Relaxed structures: F-43m InP(110) on Pnma Sb2Se3(100)

6 cells of InP(110) on 3 of Sb2Se3(100), with [1-1-4] along [010]; the film is strained by −1.2% and −4.1% in the plane and +2.4% along its normal. The learned potential PET-MAD placed the film on the substrate, for up to three pairs of terminations. DFT then relaxed up to 6 Å on each side of the interface, with the rest of the substrate held and the rest of the film rigid, and the same atoms of each slab alone.

The interface (66 In, 66 P, 48 Sb and 72 Se atoms), relaxed in r2SCAN+rVV10:
252
Lattice="-11.9745 0 0 -3.9915 -11.6356 0 0 0 60.48" pbc="T T F"
Se -14.972 -9.415 6.852
Se -10.981 -9.415 6.852
Se -6.989 -9.415 6.852
Sb -12.98 -11.11 7.724
Sb -8.989 -11.11 7.724
Sb -4.997 -11.11 7.724
Se -12.978 -6.355 7.669
Se -8.986 -6.355 7.669
Se -4.995 -6.355 7.669
Se -10.977 -1.552 8.848
Se -6.986 -1.552 8.848
Se -2.994 -1.552 8.848
Sb -10.982 -7.593 8.914
Sb -6.991 -7.593 8.914
Sb -2.999 -7.593 8.914
Sb -12.978 -3.757 9.831
Sb -8.986 -3.757 9.831
Sb -4.995 -3.757 9.831
Se -12.974 -10.143 10.102
Se -8.983 -10.143 10.102
Se -4.991 -10.143 10.102
Se -10.981 -5.22 10.933
Se -6.989 -5.22 10.933
Se -2.998 -5.22 10.933
Sb -10.982 -0.424 11.177
Sb -6.99 -0.424 11.177
Sb -2.999 -0.424 11.177
Se -8.981 -2.251 12.002
Se -4.989 -2.251 12.002
Se -0.998 -2.251 12.002
Se -10.977 -8.068 12.956
Se -6.985 -8.068 12.956
Se -2.994 -8.068 12.956
Sb -12.972 -6.258 13.735
Sb -8.981 -6.258 13.735
Sb -4.989 -6.258 13.735
Se -12.972 -11.002 13.947
Se -8.981 -11.002 13.947
Se -4.989 -11.002 13.947
Se -10.977 -4.331 14.837
Se -6.985 -4.331 14.837
Se -2.994 -4.331 14.837
Sb -14.968 -9.64 15.117
Sb -10.977 -9.64 15.117
Sb -6.985 -9.64 15.117
Sb -8.981 -1.996 15.837
Sb -4.989 -1.996 15.837
Sb -0.998 -1.996 15.837
Se -12.972 -7.304 16.117
Se -8.981 -7.304 16.117
Se -4.989 -7.304 16.117
Se -10.977 -0.633 17.007
Se -6.985 -0.633 17.007
Se -2.994 -0.633 17.007
Sb -10.977 -5.378 17.219
Sb -6.985 -5.378 17.219
Sb -2.994 -5.378 17.219
Se -12.972 -3.567 17.998
Se -8.981 -3.567 17.998
Se -4.989 -3.567 17.998
Se -14.968 -9.385 18.953
Se -10.977 -9.385 18.953
Se -6.985 -9.385 18.953
Sb -12.972 -11.196 19.732
Sb -8.981 -11.196 19.732
Sb -4.989 -11.196 19.732
Se -12.972 -6.451 19.944
Se -8.981 -6.451 19.944
Se -4.989 -6.451 19.944
Se -10.977 -1.487 20.833
Se -6.985 -1.487 20.833
Se -2.994 -1.487 20.833
Sb -10.977 -7.814 21.114
Sb -6.985 -7.814 21.114
Sb -2.994 -7.814 21.114
Sb -12.972 -3.822 21.833
Sb -8.981 -3.822 21.833
Sb -4.989 -3.822 21.833
Se -12.972 -10.149 22.114
Se -8.981 -10.149 22.114
Se -4.989 -10.149 22.114
Se -10.977 -5.184 23.003
Se -6.985 -5.184 23.003
Se -2.994 -5.184 23.003
Sb -10.977 -0.44 23.215
Sb -6.985 -0.44 23.215
Sb -2.994 -0.44 23.215
Se -8.981 -2.251 23.994
Se -4.989 -2.251 23.994
Se -0.998 -2.251 23.994
Se -11.235 -8.064 24.932
Se -3.135 -8.064 25.032
Se -7.009 -7.963 25.012
Sb -13.153 -6.292 25.74
Sb -9.103 -5.983 25.81
Se -9.076 -10.832 25.897
Sb -5.387 -5.998 25.907
Se -5.1 -11.087 26.045
Se -13.175 -11.086 26.2
Se -7.238 -4.258 26.587
Se -11.052 -4.291 26.812
Se -2.958 -3.974 26.977
Sb -15.134 -9.566 27.131
Sb -7.044 -9.584 27.116
Sb -11.095 -9.364 27.177
Sb -5.293 -1.612 27.498
Sb -1.392 -2.127 27.902
Se -9.137 -7.378 28.106
Se -13.086 -7.331 28.173
Se -5.166 -7.166 28.287
Sb -9.137 -1.432 28.257
Se -3.332 -0.668 28.93
Sb -11.091 -5.52 29.106
Se -6.914 -0.415 29.234
Sb -7.021 -5.599 29.559
Se -10.999 -0.282 29.633
Sb -3.207 -5.176 29.74
Se -5.291 -3.473 29.788
Se -13.018 -3.642 30.289
Se -8.989 -3.62 30.277
P -11.958 -10.782 31.93
P -5.267 -9 31.88
P -10.746 -6.858 31.923
P -2.594 -1.189 32.012
In -6.084 -6.617 32.116
In -10.116 -0.418 32.166
P -3.966 -5.171 32.322
P -9.734 -2.961 32.315
In -4.537 -2.709 32.397
In -7.159 -10.464 32.552
In -12.528 -8.471 32.591
In -11.647 -4.611 32.574
In -10.91 -11.29 34.186
In -4.295 -9.348 34.205
In -9.547 -7.36 34.186
P -7.441 -5.993 34.211
P -6.154 -2.074 34.238
P -8.857 -9.806 34.288
In -8.158 -3.582 34.261
In -1.601 -1.528 34.307
P -11.48 -0.122 34.301
P -14.154 -7.974 34.417
In -2.835 -5.569 34.51
P -12.911 -3.957 34.577
P -12.104 -10.858 36.412
In -7.569 -10.291 36.44
P -5.494 -8.872 36.417
P -10.787 -6.96 36.4
In -6.268 -6.474 36.421
P -9.438 -3.048 36.409
In -4.906 -2.539 36.423
In -10.198 -0.627 36.431
In -12.816 -8.452 36.506
P -4.25 -4.981 36.498
In -11.448 -4.537 36.533
P -2.864 -1.075 36.461
In -10.877 -11.299 38.573
P -8.834 -9.839 38.572
In -4.224 -9.36 38.573
P -14.156 -7.9 38.572
In -9.546 -7.421 38.573
P -7.504 -5.96 38.572
In -2.894 -5.482 38.573
P -12.826 -4.021 38.572
In -8.216 -3.542 38.573
P -6.173 -2.082 38.572
In -1.563 -1.603 38.573
P -11.495 -0.143 38.572
P -12.161 -10.809 40.702
In -7.55 -10.33 40.703
P -5.508 -8.869 40.702
In -12.872 -8.39 40.703
P -10.83 -6.93 40.702
In -6.22 -6.451 40.703
P -4.178 -4.991 40.702
In -11.542 -4.512 40.703
P -9.5 -3.052 40.702
In -4.889 -2.573 40.703
P -2.847 -1.112 40.702
In -10.211 -0.633 40.703
In -10.877 -11.299 42.833
P -8.834 -9.839 42.832
In -4.224 -9.36 42.833
P -14.156 -7.9 42.832
In -9.546 -7.421 42.833
P -7.504 -5.96 42.832
In -2.894 -5.482 42.833
P -12.826 -4.021 42.832
In -8.216 -3.542 42.833
P -6.173 -2.082 42.832
In -1.563 -1.603 42.833
P -11.495 -0.143 42.832
P -12.161 -10.809 44.962
In -7.55 -10.33 44.963
P -5.508 -8.869 44.962
In -12.872 -8.39 44.963
P -10.83 -6.93 44.962
In -6.22 -6.451 44.963
P -4.178 -4.991 44.962
In -11.542 -4.512 44.963
P -9.5 -3.052 44.962
In -4.889 -2.573 44.963
P -2.847 -1.112 44.962
In -10.211 -0.633 44.963
In -10.877 -11.299 47.093
P -8.834 -9.839 47.092
In -4.224 -9.36 47.093
P -14.156 -7.9 47.092
In -9.546 -7.421 47.093
P -7.504 -5.96 47.092
In -2.894 -5.482 47.093
P -12.826 -4.021 47.092
In -8.216 -3.542 47.093
P -6.173 -2.082 47.092
In -1.563 -1.603 47.093
P -11.495 -0.143 47.092
P -12.133 -10.817 49.244
In -7.53 -10.336 49.189
P -5.481 -8.878 49.244
In -12.852 -8.397 49.189
P -10.803 -6.939 49.244
In -6.2 -6.457 49.189
P -4.151 -5 49.244
In -11.522 -4.518 49.189
P -9.473 -3.06 49.244
In -4.87 -2.579 49.189
P -2.82 -1.121 49.244
In -10.192 -0.64 49.189
P -8.829 -9.833 51.317
P -14.151 -7.894 51.317
P -7.498 -5.955 51.317
P -12.82 -4.015 51.317
P -6.167 -2.076 51.317
P -11.489 -0.137 51.317
In -10.871 -11.291 51.431
In -4.219 -9.352 51.431
In -9.541 -7.412 51.431
In -2.888 -5.473 51.431
In -8.21 -3.534 51.431
In -1.558 -1.594 51.431
In -7.158 -10.474 53.058
In -12.48 -8.534 53.058
In -5.827 -6.595 53.058
In -11.149 -4.656 53.058
In -4.497 -2.717 53.058
In -9.819 -0.777 53.058
P -11.965 -10.879 53.725
P -5.313 -8.94 53.725
P -10.635 -7.001 53.725
P -3.982 -5.061 53.725
P -9.304 -3.122 53.725
P -2.652 -1.183 53.725

The strained slab of F-43m InP(110) alone (66 In and 66 P atoms), relaxed in r2SCAN+rVV10:
132
Lattice="-11.9745 0 0 -3.9915 -11.6356 0 0 0 35.84" pbc="T T F"
P -11.994 -10.869 7.012
P -5.342 -8.93 7.012
P -10.664 -6.99 7.012
P -4.011 -5.051 7.012
P -9.333 -3.112 7.012
P -2.681 -1.173 7.012
In -7.193 -10.46 7.68
In -12.514 -8.521 7.68
In -5.862 -6.582 7.68
In -11.184 -4.643 7.68
In -4.532 -2.704 7.68
In -9.853 -0.764 7.68
In -10.915 -11.279 9.303
In -4.262 -9.339 9.303
In -9.584 -7.4 9.303
In -2.932 -5.461 9.303
In -8.254 -3.522 9.303
In -1.601 -1.582 9.303
P -8.864 -9.823 9.434
P -14.186 -7.884 9.434
P -7.534 -5.944 9.434
P -12.856 -4.005 9.434
P -6.203 -2.066 9.434
P -11.525 -0.127 9.434
P -12.163 -10.808 11.5
P -5.511 -8.869 11.5
P -10.833 -6.929 11.5
P -4.18 -4.99 11.5
P -9.502 -3.051 11.5
P -2.85 -1.111 11.5
In -7.562 -10.326 11.56
In -12.884 -8.387 11.56
In -6.231 -6.448 11.56
In -11.553 -4.508 11.56
In -4.901 -2.569 11.56
In -10.223 -0.63 11.56
In -10.91 -11.287 13.66
P -8.868 -9.827 13.659
In -4.258 -9.348 13.66
P -14.19 -7.888 13.659
In -9.579 -7.409 13.66
P -7.537 -5.948 13.659
In -2.927 -5.469 13.66
P -12.859 -4.009 13.659
In -8.249 -3.53 13.66
P -6.207 -2.07 13.659
In -1.597 -1.591 13.66
P -11.529 -0.131 13.659
P -12.194 -10.796 15.79
In -7.584 -10.318 15.79
P -5.542 -8.857 15.79
In -12.906 -8.378 15.79
P -10.864 -6.918 15.79
In -6.253 -6.439 15.79
P -4.211 -4.979 15.79
In -11.575 -4.5 15.79
P -9.533 -3.039 15.79
In -4.923 -2.561 15.79
P -2.881 -1.1 15.79
In -10.245 -0.621 15.79
In -10.91 -11.287 17.92
P -8.868 -9.827 17.919
In -4.258 -9.348 17.92
P -14.19 -7.888 17.919
In -9.579 -7.409 17.92
P -7.537 -5.948 17.919
In -2.927 -5.469 17.92
P -12.859 -4.009 17.919
In -8.249 -3.53 17.92
P -6.207 -2.07 17.919
In -1.597 -1.591 17.92
P -11.529 -0.131 17.919
P -12.194 -10.796 20.05
P -5.542 -8.857 20.05
P -10.864 -6.918 20.05
P -4.211 -4.979 20.05
P -9.533 -3.039 20.05
P -2.881 -1.1 20.05
In -7.584 -10.318 20.05
In -12.906 -8.378 20.05
In -6.253 -6.439 20.05
In -11.575 -4.5 20.05
In -4.923 -2.561 20.05
In -10.245 -0.621 20.05
In -10.91 -11.287 22.18
P -8.868 -9.827 22.18
In -4.258 -9.348 22.18
P -14.19 -7.888 22.18
In -9.579 -7.409 22.18
P -7.537 -5.948 22.18
In -2.927 -5.469 22.18
P -12.859 -4.009 22.18
In -8.249 -3.53 22.18
P -6.207 -2.07 22.18
In -1.597 -1.591 22.18
P -11.529 -0.131 22.18
P -12.167 -10.805 24.331
In -7.564 -10.324 24.276
P -5.514 -8.866 24.331
In -12.886 -8.384 24.276
P -10.836 -6.927 24.331
In -6.233 -6.445 24.276
P -4.184 -4.987 24.331
In -11.555 -4.506 24.276
P -9.506 -3.048 24.331
In -4.903 -2.567 24.276
P -2.853 -1.109 24.331
In -10.225 -0.627 24.276
P -8.862 -9.821 26.404
P -14.184 -7.882 26.404
P -7.531 -5.942 26.404
P -12.853 -4.003 26.404
P -6.201 -2.064 26.404
P -11.523 -0.125 26.404
In -10.905 -11.279 26.518
In -4.252 -9.339 26.518
In -9.574 -7.4 26.518
In -2.922 -5.461 26.518
In -8.244 -3.522 26.518
In -1.591 -1.582 26.518
In -7.191 -10.462 28.145
In -12.513 -8.522 28.145
In -5.861 -6.583 28.145
In -11.183 -4.644 28.145
In -4.53 -2.704 28.145
In -9.852 -0.765 28.145
P -11.999 -10.867 28.812
P -5.346 -8.928 28.812
P -10.668 -6.989 28.812
P -4.016 -5.049 28.812
P -9.338 -3.11 28.812
P -2.685 -1.171 28.812
